Relaxed structures: Fd-3m LaRu2(110) on Pnma Bi2S3(100)

2 cells of LaRu2(110) on 2 of Bi2S3(100), with [001] along [010]; the film is strained by +4.1% and +2.5% in the plane and −6.3% along its normal. The learned potential PET-MAD placed the film on the substrate, for up to three pairs of terminations. DFT then relaxed up to 6 Å on each side of the interface, with the rest of the substrate held and the rest of the film rigid, and the same atoms of each slab alone.

The interface (32 Bi, 20 La, 40 Ru and 48 S atoms), relaxed in r2SCAN+rVV10:
140
Lattice="7.9724 0 0 0 11.1017 0 0 0 48" pbc="T T F"
S 0.989 2.112 6.524
S 4.975 2.112 6.524
Bi 2.981 0.486 7.282
Bi 6.967 0.486 7.282
S 2.98 5.05 7.482
S 6.966 5.05 7.482
S 0.99 9.658 8.502
S 4.976 9.658 8.502
Bi 0.987 3.841 8.696
Bi 4.973 3.841 8.696
Bi 2.984 7.551 9.27
Bi 6.97 7.551 9.27
S 2.982 1.465 9.626
S 6.968 1.465 9.626
S 0.989 6.193 10.451
S 4.975 6.193 10.451
Bi 0.99 10.809 10.857
Bi 4.976 10.809 10.857
S 2.984 9.006 11.501
S 6.97 9.006 11.501
S 0.997 3.408 12.316
S 4.983 3.408 12.316
Bi 2.99 5.189 12.929
Bi 6.976 5.189 12.929
S 2.99 0.631 13.365
S 6.976 0.631 13.365
S 0.997 6.979 14.197
S 4.983 6.979 14.197
Bi 0.997 1.936 14.588
Bi 4.983 1.936 14.588
Bi 2.99 9.166 14.92
Bi 6.976 9.166 14.92
S 2.99 4.123 15.311
S 6.976 4.123 15.311
S 0.997 10.471 16.142
S 4.983 10.471 16.142
Bi 0.997 5.913 16.579
Bi 4.983 5.913 16.579
S 2.99 7.694 17.192
S 6.976 7.694 17.192
S 0.997 2.143 18.005
S 4.983 2.143 18.005
Bi 2.99 0.362 18.618
Bi 6.976 0.362 18.618
S 2.99 4.92 19.055
S 6.976 4.92 19.055
S 0.997 9.674 19.887
S 4.983 9.674 19.887
Bi 0.997 3.615 20.278
Bi 4.983 3.615 20.278
Bi 2.99 7.487 20.609
Bi 6.976 7.487 20.609
S 2.99 1.428 21
S 6.976 1.428 21
S 0.997 6.182 21.832
S 4.983 6.182 21.832
Bi 0.997 10.739 22.269
Bi 4.983 10.739 22.269
S 2.99 8.958 22.882
S 6.976 8.958 22.882
S 1.377 3.317 23.568
S 5.383 3.484 23.888
Bi 3.548 5.391 24.235
Bi 7.521 4.838 24.667
S 7.19 0.604 24.875
S 3.261 0.348 24.982
S 1.179 7.715 25.607
S 4.837 7.253 25.687
Bi 0.904 2.357 25.979
Bi 5.074 1.758 26.137
Bi 7.173 9.225 26.272
S 3.305 3.984 26.607
Bi 3.065 9.221 26.609
Bi 5.55 5.511 27.746
S 0.866 10.414 27.971
S 5.126 11.054 28.438
S 6.889 2.924 28.502
Bi 1.925 5.385 28.56
S 6.931 7.814 28.716
S 2.973 8.142 29.3
Ru 0.769 8.843 29.862
Ru 0.518 3.575 29.993
Ru 4.141 6.211 29.959
Ru 3.821 0.724 30.215
La 7.658 0.618 30.283
La 5.124 3.382 30.747
La 5.238 9.104 30.715
La 7.413 6.133 31.023
Ru 2.228 2.242 31.226
Ru 2.433 4.842 31.247
Ru 2.263 10.415 31.281
Ru 2.386 7.658 31.489
Ru 0.211 8.879 32.306
Ru 4.633 0.698 32.514
Ru 0.213 3.341 32.473
Ru 4.431 6.291 32.477
Ru 6.23 2.237 33.484
Ru 6.297 10.283 33.473
Ru 6.146 4.773 33.588
Ru 6.241 7.728 33.573
La 1.161 0.629 33.678
La 3.259 3.423 33.788
La 1.223 6.17 33.849
La 3.295 9.065 33.787
Ru 4.254 0.681 35.008
Ru 0.27 3.464 35.01
Ru 4.254 6.232 35.008
Ru 0.27 9.014 35.01
La 7.221 0.686 36.272
Ru 2.264 2.072 36.271
La 5.271 3.461 36.275
Ru 2.259 4.846 36.271
La 7.221 6.237 36.272
Ru 2.264 7.623 36.271
La 5.271 9.012 36.275
Ru 2.259 10.397 36.271
Ru 4.313 0.69 37.536
Ru 0.216 3.476 37.548
Ru 4.313 6.241 37.536
Ru 0.216 9.027 37.548
La 1.217 0.705 38.664
La 3.246 3.49 38.673
La 1.217 6.256 38.664
La 3.246 9.041 38.673
Ru 6.172 2.167 39.106
Ru 6.183 4.776 39.091
Ru 6.172 7.717 39.106
Ru 6.183 10.327 39.091
Ru 4.16 0.725 39.997
Ru 0.367 3.455 40.038
Ru 4.16 6.276 39.997
Ru 0.367 9.006 40.038
Ru 2.21 1.995 41.157
Ru 2.18 4.921 41.16
Ru 2.21 7.546 41.157
Ru 2.18 10.471 41.16
La 7.255 0.689 41.336
La 7.255 6.24 41.336
La 4.369 3.515 41.771
La 4.369 9.066 41.771

The strained slab of Fd-3m LaRu2(110) alone (20 La and 40 Ru atoms), relaxed in r2SCAN+rVV10:
60
Lattice="7.9724 0 0 0 11.1017 0 0 0 25.6" pbc="T T F"
Ru 3.789 0.626 6.948
Ru 3.758 6.174 6.939
Ru 0.371 3.344 7.041
Ru 0.376 9.022 7.041
La 7.547 0.623 7.472
La 7.555 6.174 7.546
La 5.13 3.41 7.735
La 5.128 8.941 7.736
Ru 2.335 2.126 8.047
Ru 2.299 4.684 8.036
Ru 2.297 7.668 8.033
Ru 2.338 10.228 8.049
Ru 4.536 0.626 9.217
Ru 4.504 6.174 9.211
Ru 0.003 3.391 9.371
Ru 0.004 8.967 9.371
Ru 6.344 1.93 10.397
Ru 6.358 4.898 10.388
Ru 6.359 7.461 10.39
Ru 6.341 10.426 10.394
La 1.393 0.627 10.597
La 3.409 3.404 10.615
La 1.399 6.178 10.606
La 3.409 8.945 10.616
Ru 4.395 0.627 11.87
Ru 0.41 3.409 11.872
Ru 4.395 6.178 11.87
Ru 0.41 8.96 11.872
La 7.361 0.632 13.133
Ru 2.404 2.017 13.133
La 5.411 3.407 13.137
Ru 2.399 4.792 13.133
La 7.361 6.183 13.133
Ru 2.404 7.568 13.133
La 5.411 8.958 13.137
Ru 2.399 10.343 13.133
Ru 4.454 0.635 14.397
Ru 0.356 3.422 14.41
Ru 4.454 6.186 14.397
Ru 0.356 8.973 14.41
La 1.357 0.651 15.526
La 3.386 3.435 15.534
La 1.357 6.202 15.526
La 3.386 8.986 15.534
Ru 6.312 2.112 15.968
Ru 6.323 4.722 15.953
Ru 6.312 7.663 15.968
Ru 6.323 10.273 15.953
Ru 4.3 0.671 16.859
Ru 0.507 3.401 16.899
Ru 4.3 6.222 16.859
Ru 0.507 8.952 16.899
Ru 2.35 1.941 18.019
Ru 2.321 4.866 18.021
Ru 2.35 7.492 18.019
Ru 2.321 10.417 18.021
La 7.395 0.635 18.197
La 7.395 6.186 18.197
La 4.509 3.46 18.633
La 4.509 9.011 18.633

The interface (32 Bi, 20 La, 40 Ru and 48 S atoms), relaxed in r2SCAN+rVV10:
140
Lattice="7.9724 0 0 0 11.1017 0 0 0 50.4" pbc="T T F"
S 0.989 2.112 7.516
S 4.975 2.112 7.516
Bi 2.981 0.486 8.274
Bi 6.967 0.486 8.274
S 2.98 5.05 8.473
S 6.966 5.05 8.473
S 0.99 9.658 9.494
S 4.976 9.658 9.494
Bi 0.987 3.841 9.687
Bi 4.973 3.841 9.687
Bi 2.984 7.551 10.262
Bi 6.97 7.551 10.262
S 2.982 1.465 10.618
S 6.968 1.465 10.618
S 0.989 6.193 11.443
S 4.975 6.193 11.443
Bi 0.99 10.809 11.848
Bi 4.976 10.809 11.848
S 2.984 9.006 12.493
S 6.97 9.006 12.493
S 0.997 3.408 13.307
S 4.983 3.408 13.307
Bi 2.99 5.189 13.92
Bi 6.976 5.189 13.92
S 2.99 0.631 14.357
S 6.976 0.631 14.357
S 0.997 6.979 15.189
S 4.983 6.979 15.189
Bi 0.997 1.936 15.58
Bi 4.983 1.936 15.58
Bi 2.99 9.166 15.911
Bi 6.976 9.166 15.911
S 2.99 4.123 16.302
S 6.976 4.123 16.302
S 0.997 10.471 17.134
S 4.983 10.471 17.134
Bi 0.997 5.913 17.571
Bi 4.983 5.913 17.571
S 2.99 7.694 18.184
S 6.976 7.694 18.184
S 0.997 2.143 18.997
S 4.983 2.143 18.997
Bi 2.99 0.362 19.61
Bi 6.976 0.362 19.61
S 2.99 4.92 20.047
S 6.976 4.92 20.047
S 0.997 9.674 20.878
S 4.983 9.674 20.878
Bi 0.997 3.615 21.269
Bi 4.983 3.615 21.269
Bi 2.99 7.487 21.601
Bi 6.976 7.487 21.601
S 2.99 1.428 21.992
S 6.976 1.428 21.992
S 0.997 6.182 22.824
S 4.983 6.182 22.824
Bi 0.997 10.739 23.26
Bi 4.983 10.739 23.26
S 2.99 8.958 23.873
S 6.976 8.958 23.873
S 1.37 3.613 24.665
S 5.233 3.629 24.835
Bi 7.563 5.524 25.385
Bi 3.342 5.678 25.677
S 3.392 0.496 25.846
S 7.278 0.675 25.827
S 1.269 7.082 26.634
Bi 1.395 2.05 26.691
S 5.106 7.406 26.689
Bi 5.249 2.397 27.024
Bi 7.034 9.496 27.157
S 7.398 4.075 27.684
Bi 3.989 9.673 27.726
S 3.373 4.212 27.979
Bi 6.469 6.198 29.335
S 2.87 0.851 29.412
S 6.893 1.655 29.807
S 7.917 9.837 29.792
La 1.279 3.229 29.904
Bi 1.294 6.669 30.07
S 5.012 8.801 30.686
La 2.324 9.594 31.206
Ru 7.237 8.271 31.306
Ru 7.758 0.316 31.473
La 4.612 1.103 31.516
La 4.103 6.084 31.606
Ru 7.016 2.999 31.69
Ru 7.367 5.414 31.825
Ru 1.482 1.073 33.035
Ru 1.261 6.945 32.959
Ru 5.161 9.255 33.045
Ru 5.355 3.892 33.16
Ru 3.315 2.642 33.879
Ru 3.316 7.985 33.965
Ru 3.386 10.878 33.971
La 0.696 3.998 34.081
La 0.313 9.468 34.105
Ru 3.456 5.449 34.218
La 6.386 6.703 34.238
La 6.399 1.169 34.26
Ru 1.35 1.155 35.443
Ru 5.48 3.899 35.519
Ru 1.346 6.802 35.509
Ru 5.392 9.503 35.487
La 4.384 1.211 36.742
Ru 7.4 2.596 36.741
La 2.434 3.986 36.745
Ru 7.395 5.371 36.741
La 4.384 6.762 36.742
Ru 7.4 8.147 36.741
La 2.434 9.537 36.745
Ru 7.395 10.922 36.741
Ru 1.42 1.213 38.016
Ru 5.404 3.981 38.014
Ru 1.42 6.764 38.016
Ru 5.404 9.532 38.014
La 6.407 1.206 39.375
La 0.424 3.986 39.379
La 6.407 6.757 39.375
La 0.424 9.537 39.379
Ru 3.417 2.599 39.478
Ru 3.419 5.364 39.475
Ru 3.417 8.15 39.478
Ru 3.419 10.915 39.475
Ru 1.633 1.206 40.582
Ru 5.212 3.978 40.595
Ru 1.633 6.756 40.582
Ru 5.212 9.529 40.595
Ru 7.402 2.586 41.933
Ru 7.406 5.366 41.936
Ru 7.402 8.137 41.933
Ru 7.406 10.917 41.936
La 4.616 1.202 42.299
La 2.22 3.982 42.306
La 4.616 6.753 42.299
La 2.22 9.533 42.306
Ru 1.224 1.198 42.899
Ru 5.626 3.983 42.91
Ru 1.224 6.749 42.899
Ru 5.626 9.534 42.91

The strained slab of Fd-3m LaRu2(110) alone (20 La and 40 Ru atoms), relaxed in r2SCAN+rVV10:
60
Lattice="7.9724 0 0 0 11.1017 0 0 0 25.6" pbc="T T F"
La 1.449 3.978 6.846
La 1.435 9.482 6.848
La 4.479 0.915 7.294
La 4.525 6.455 7.301
Ru 7.416 2.431 7.6
Ru 7.358 5.354 7.632
Ru 7.433 8.015 7.597
Ru 7.291 10.923 7.635
Ru 5.514 3.721 8.692
Ru 5.496 9.283 8.686
Ru 1.495 1.242 8.759
Ru 1.514 6.775 8.761
Ru 3.372 2.714 9.489
Ru 3.383 8.269 9.486
Ru 3.362 5.239 9.567
Ru 3.34 10.795 9.57
La 6.359 1.105 10.064
La 0.449 3.961 10.081
La 6.377 6.66 10.066
La 0.446 9.516 10.077
Ru 1.465 1.209 11.175
Ru 5.393 3.949 11.168
Ru 1.467 6.761 11.175
Ru 5.383 9.496 11.174
La 4.405 1.222 12.471
Ru 7.421 2.607 12.471
La 2.456 3.996 12.475
Ru 7.416 5.381 12.471
La 4.405 6.772 12.471
Ru 7.421 8.158 12.471
La 2.456 9.547 12.475
Ru 7.416 10.932 12.471
Ru 1.441 1.223 13.745
Ru 5.425 3.992 13.743
Ru 1.441 6.774 13.745
Ru 5.425 9.543 13.743
La 6.428 1.217 15.105
La 0.445 3.996 15.108
La 6.428 6.768 15.105
La 0.445 9.547 15.108
Ru 3.438 2.61 15.207
Ru 3.441 5.375 15.205
Ru 3.438 8.161 15.207
Ru 3.441 10.926 15.205
Ru 1.654 1.216 16.311
Ru 5.233 3.988 16.324
Ru 1.654 6.767 16.311
Ru 5.233 9.539 16.324
Ru 7.423 2.597 17.663
Ru 7.427 5.377 17.666
Ru 7.423 8.148 17.663
Ru 7.427 10.928 17.666
La 4.638 1.213 18.028
La 2.242 3.992 18.035
La 4.638 6.764 18.028
La 2.242 9.543 18.035
Ru 1.245 1.209 18.628
Ru 5.647 3.994 18.639
Ru 1.245 6.76 18.628
Ru 5.647 9.545 18.639

The interface (32 Bi, 20 La, 40 Ru and 48 S atoms), relaxed in r2SCAN+rVV10:
140
Lattice="7.9724 0 0 0 11.1017 0 0 0 50.4" pbc="T T F"
S 0.989 2.112 7.561
S 4.975 2.112 7.561
Bi 2.981 0.486 8.319
Bi 6.967 0.486 8.319
S 2.98 5.05 8.519
S 6.966 5.05 8.519
S 0.99 9.658 9.539
S 4.976 9.658 9.539
Bi 0.987 3.841 9.733
Bi 4.973 3.841 9.733
Bi 2.984 7.551 10.307
Bi 6.97 7.551 10.307
S 2.982 1.465 10.663
S 6.968 1.465 10.663
S 0.989 6.193 11.488
S 4.975 6.193 11.488
Bi 0.99 10.809 11.893
Bi 4.976 10.809 11.893
S 2.984 9.006 12.538
S 6.97 9.006 12.538
S 0.997 3.408 13.352
S 4.983 3.408 13.352
Bi 2.99 5.189 13.965
Bi 6.976 5.189 13.965
S 2.99 0.631 14.402
S 6.976 0.631 14.402
S 0.997 6.979 15.234
S 4.983 6.979 15.234
Bi 0.997 1.936 15.625
Bi 4.983 1.936 15.625
Bi 2.99 9.166 15.956
Bi 6.976 9.166 15.956
S 2.99 4.123 16.348
S 6.976 4.123 16.348
S 0.997 10.471 17.179
S 4.983 10.471 17.179
Bi 0.997 5.913 17.616
Bi 4.983 5.913 17.616
S 2.99 7.694 18.229
S 6.976 7.694 18.229
S 0.997 2.143 19.042
S 4.983 2.143 19.042
Bi 2.99 0.362 19.655
Bi 6.976 0.362 19.655
S 2.99 4.92 20.092
S 6.976 4.92 20.092
S 0.997 9.674 20.923
S 4.983 9.674 20.923
Bi 0.997 3.615 21.315
Bi 4.983 3.615 21.315
Bi 2.99 7.487 21.646
Bi 6.976 7.487 21.646
S 2.99 1.428 22.037
S 6.976 1.428 22.037
S 0.997 6.182 22.869
S 4.983 6.182 22.869
Bi 0.997 10.739 23.306
Bi 4.983 10.739 23.306
S 2.99 8.958 23.919
S 6.976 8.958 23.919
S 1.04 3.209 24.613
Bi 2.96 5.047 25.1
S 4.95 3.336 25.169
Bi 6.987 5.033 25.409
S 6.721 0.521 25.953
S 2.832 0.325 26.145
S 0.949 7.297 26.394
S 5.126 7.08 26.48
Bi 0.84 1.849 26.935
Bi 6.878 8.844 27.184
Bi 4.825 1.586 27.456
Bi 3.002 8.574 27.577
Bi 1.208 5.019 28.016
S 4.96 10.409 28.97
S 2.498 2.764 29.284
Bi 6.157 4.91 29.347
S 3.329 6.767 29.503
S 1.364 9.882 29.524
S 7.054 1.8 29.613
S 7.149 7.576 29.607
Ru 0.484 3.739 30.444
Ru 6.05 0.015 30.92
Ru 7.601 9.422 31.127
La 3.685 9.13 31.235
La 1.398 1.03 31.27
La 1.25 6.512 31.412
La 3.664 3.89 31.582
Ru 6.393 2.426 31.742
Ru 6.091 7.288 31.675
Ru 6.587 4.93 31.993
Ru 4.612 0.921 32.769
Ru 0.561 3.783 33.089
Ru 4.406 6.574 33.2
Ru 0.907 9.42 33.153
Ru 2.719 10.898 33.924
Ru 2.511 2.293 34.105
Ru 2.51 5.111 34.103
Ru 2.558 7.899 34.074
La 5.608 9.359 34.144
La 7.5 1.013 34.239
La 7.55 6.586 34.389
La 5.429 3.705 34.459
Ru 0.554 3.72 35.529
Ru 0.553 9.346 35.545
Ru 4.476 0.905 35.55
Ru 4.536 6.588 35.605
La 1.597 0.977 36.822
Ru 6.557 2.362 36.818
La 3.547 3.753 36.819
Ru 6.562 5.139 36.819
La 1.597 6.528 36.822
Ru 6.557 7.913 36.818
La 3.547 9.304 36.819
Ru 6.562 10.689 36.819
Ru 0.615 3.741 38.035
Ru 0.615 9.292 38.035
Ru 4.565 0.974 38.097
Ru 4.565 6.524 38.097
La 7.576 0.966 39.283
La 5.569 3.743 39.287
La 7.576 6.517 39.283
La 5.569 9.294 39.287
Ru 2.503 2.344 39.607
Ru 2.504 5.148 39.608
Ru 2.503 7.895 39.607
Ru 2.504 10.699 39.608
Ru 4.455 0.961 40.557
Ru 4.455 6.512 40.557
Ru 0.644 3.742 40.658
Ru 0.644 9.293 40.658
Ru 6.405 2.171 41.88
Ru 6.402 5.314 41.879
Ru 6.405 7.722 41.88
Ru 6.402 10.865 41.879
La 3.839 3.739 42.112
La 3.839 9.289 42.112
La 1.318 0.97 42.186
La 1.318 6.521 42.186
Ru 7.897 3.74 42.942
Ru 7.897 9.291 42.942

The strained slab of Fd-3m LaRu2(110) alone (20 La and 40 Ru atoms), relaxed in r2SCAN+rVV10:
60
Lattice="7.9724 0 0 0 11.1017 0 0 0 25.6" pbc="T T F"
Ru 0.751 3.534 6.749
La 1.342 1.294 7.299
Ru 5.818 0.427 7.448
La 1.295 6.671 7.438
Ru 5.995 7.439 7.449
La 3.84 9.468 7.431
La 3.976 3.955 7.507
Ru 7.141 9.519 7.729
Ru 6.884 5.235 7.836
Ru 6.576 2.66 7.86
Ru 4.504 6.763 9.137
Ru 0.866 4.001 9.176
Ru 1.016 9.537 9.155
Ru 4.467 1.171 9.255
Ru 2.728 2.642 10.142
Ru 2.716 8.069 10.115
Ru 2.626 5.366 10.16
Ru 2.742 10.892 10.155
La 7.658 1.197 10.322
La 5.722 9.504 10.305
La 5.664 4.019 10.441
La 7.601 6.776 10.389
Ru 0.681 3.962 11.638
Ru 0.692 9.504 11.62
Ru 4.694 1.202 11.699
Ru 4.611 6.762 11.681
La 1.754 1.179 12.911
Ru 6.714 2.564 12.906
La 3.704 3.955 12.907
Ru 6.719 5.34 12.907
La 1.754 6.73 12.911
Ru 6.714 8.114 12.906
La 3.704 9.506 12.907
Ru 6.719 10.891 12.907
Ru 0.772 3.943 14.123
Ru 0.772 9.494 14.123
Ru 4.723 1.175 14.186
Ru 4.723 6.726 14.186
La 7.733 1.168 15.371
La 5.726 3.945 15.375
La 7.733 6.719 15.371
La 5.726 9.496 15.375
Ru 2.66 2.546 15.695
Ru 2.661 5.35 15.696
Ru 2.66 8.097 15.695
Ru 2.661 10.901 15.696
Ru 4.612 1.162 16.645
Ru 4.612 6.713 16.645
Ru 0.801 3.943 16.746
Ru 0.801 9.494 16.746
Ru 6.562 2.373 17.968
Ru 6.559 5.516 17.967
Ru 6.562 7.923 17.968
Ru 6.559 11.067 17.967
La 3.996 3.94 18.2
La 3.996 9.491 18.2
La 1.475 1.172 18.274
La 1.475 6.723 18.274
Ru 0.082 3.942 19.03
Ru 0.082 9.492 19.03
